Relaxed surfaces of FeCr3O6 (R3)

Miller indices refer to the conventional cell with roughly a = 5.0 Å, c = 13.6 Å. A slab's termination, or an adsorbate's site, needn't be the most stable one. Unless it was free, the lattice is the bulk crystal's, which may come from another functional.

A (0001) slab (9 Cr, 3 Fe and 18 O atoms, net moment 12 μB), relaxed in r2SCAN+U with the first 10 atoms held:
30
Lattice="5.0073 0 0 -2.5037 4.3365 0 0 0 27.3222" pbc="T T F"
Fe 0 2.891 11.674
O 1.505 0.033 12.487
O 4.226 1.287 12.487
O 1.779 3.016 12.487
Cr 2.504 1.445 13.443
Cr 0 0 13.833
O 3.269 0.118 14.731
O 0.972 1.447 14.731
O 3.271 2.772 14.731
Cr 0 2.891 15.649
Fe 0 0 7.698
O 1.793 0.044 7.995
O 4.073 1.531 7.995
O 1.645 2.761 7.995
Cr 0 2.891 8.96
Cr 2.504 1.445 9.153
O 0.787 1.542 10.206
O -1.562 2.884 10.206
O 0.775 4.247 10.206
Cr 0 0 11.105
Fe 2.504 1.445 16.171
O -0.727 1.548 17.043
O 1.527 2.933 17.043
O -0.8 4.192 17.043
Cr 0 0 18.076
Cr 0 2.891 18.318
O 0.754 1.389 19.29
O -1.677 2.989 19.29
O 0.924 4.294 19.29
Cr 2.504 1.445 19.735

A (01-12) slab (9 Cr, 3 Fe and 18 O atoms, net moment 12 μB), relaxed in r2SCAN+U with the first 10 atoms held:
30
Lattice="5.0073 0 0 0 5.3769 0 0 0 23.8364" pbc="T T F"
O 3.271 1.219 10.796
O 4.226 3.906 10.842
Cr 0 2.057 11.189
Cr 2.504 4.797 11.222
O 0.972 0.507 11.913
O 1.505 3.232 11.9
Fe 2.504 1.751 12.708
Cr 0 4.349 12.65
O 4.283 2.504 13.04
O 3.269 5.169 13.034
O 1.664 0.819 7.243
O 0.763 3.513 7.218
Cr 0.068 1.771 7.639
Cr 2.358 4.413 7.626
O 3.976 0.203 8.18
O 3.442 2.851 8.208
Cr 2.499 1.315 8.964
Fe 4.942 4.102 8.98
O 0.751 2.111 9.398
O 1.759 4.836 9.41
O 0.785 4.261 14.426
O 1.721 1.582 14.515
Cr 4.975 2.46 14.908
Cr 2.524 5.103 14.879
O 4.009 0.885 15.648
O 3.46 3.552 15.64
Cr 2.396 2.008 16.256
Fe 0.15 4.739 16.257
O 0.776 2.907 16.641
O 1.749 0.238 16.673

A (2-1-13) slab (15 Cr, 5 Fe and 30 O atoms, net moment 20 μB), relaxed in r2SCAN+U with the first 16 atoms held:
50
Lattice="5.3769 0 0 2.3316 8.3536 0 0 0 24.9683" pbc="T T F"
O 3.551 0.387 10.445
O 5.17 6.185 10.447
O 4.456 3.257 10.626
Fe 1.037 2.712 11.253
Cr 6.72 5.628 11.523
O 3.193 5.078 12.178
Cr 3.635 0.486 12.401
O 2.518 2.168 12.417
O 4.122 8.018 12.368
O 5.17 1.682 12.639
Cr 4.083 3.363 12.59
O 5.882 4.239 12.637
O 6.787 7.109 12.818
Fe 3.369 6.563 13.445
Cr 1.344 1.126 13.715
O 3.193 0.576 14.369
Cr 4.557 6.094 7.576
O 6.309 5.73 7.78
O 4.873 0.352 8.001
O 5.657 2.81 8.037
Cr 1.256 1.169 8.136
O 2.761 2.325 8.227
Cr 1.751 3.972 8.283
O 3.531 4.885 8.316
O 4.487 7.752 8.377
Fe 6.538 7.317 9.054
Cr 4.343 1.838 9.223
O 0.864 1.203 10.002
O 1.805 4.16 10.179
O 2.543 6.672 10.247
Cr 3.644 4.983 10.261
Cr 4.121 7.858 10.421
O 4.115 3.483 14.565
Cr 5.919 4.327 14.574
O 4.837 6.026 14.616
O 2.102 5.514 14.785
Cr 6.414 7.214 14.754
O 2.82 8.1 14.82
O 1.371 2.624 14.938
Fe 3.458 1.936 15.879
Cr 3.586 4.898 15.884
O 5.493 4.406 16.607
O 6.541 7.361 16.698
Cr 2.914 8.227 16.723
Cr 1.122 2.682 16.813
O 4.989 1.525 16.875
O 2.824 3.55 16.942
O 2.06 1.025 16.995
O 3.676 6.472 17.16
Fe 5.457 6.118 17.353

A (10-14) slab (12 Cr, 4 Fe and 24 O atoms, net moment 16 μB), relaxed in r2SCAN+U with the first 18 atoms held:
40
Lattice="5.0073 0 0 0 7.3474 0 0 0 24.945" pbc="T T F"
O 1.779 2.869 10.613
O 3.269 6.534 10.635
Cr 2.504 4.694 10.83
Cr 2.504 0.983 10.878
Fe 0 2.465 11.33
Cr 0 6.073 11.415
O 0.767 0.511 11.674
O 4.226 4.229 11.679
O 3.475 1.553 12.491
O 1.505 5.217 12.454
O 0.765 2.599 13.311
O 4.283 6.281 13.288
Cr 0 0.76 13.506
Cr 0 4.396 13.554
Fe 2.504 5.878 14.006
Cr 2.504 2.138 14.091
O 3.271 3.923 14.35
O 1.723 0.294 14.355
O 3.45 2.02 7.292
O 4.441 6.732 7.879
O 0.75 3.13 7.996
Cr 4.88 1.292 8.149
Cr 0.011 4.881 8.357
Fe 2.64 6.526 8.65
Cr 2.474 2.625 8.681
O 3.249 4.437 8.929
O 1.663 0.852 8.973
O 4.01 1.791 9.778
O 0.981 5.503 9.819
O 3.963 1.23 15.096
O 0.961 4.97 15.163
O 1.862 2.338 16.025
O 3.27 6.005 16.017
Cr 2.363 0.391 16.152
Cr 2.521 4.186 16.254
Fe 4.972 2.041 16.556
Cr 0.11 5.495 16.797
O 0.721 0.002 16.964
O 4.191 3.756 17.02
O 1.526 4.72 17.63
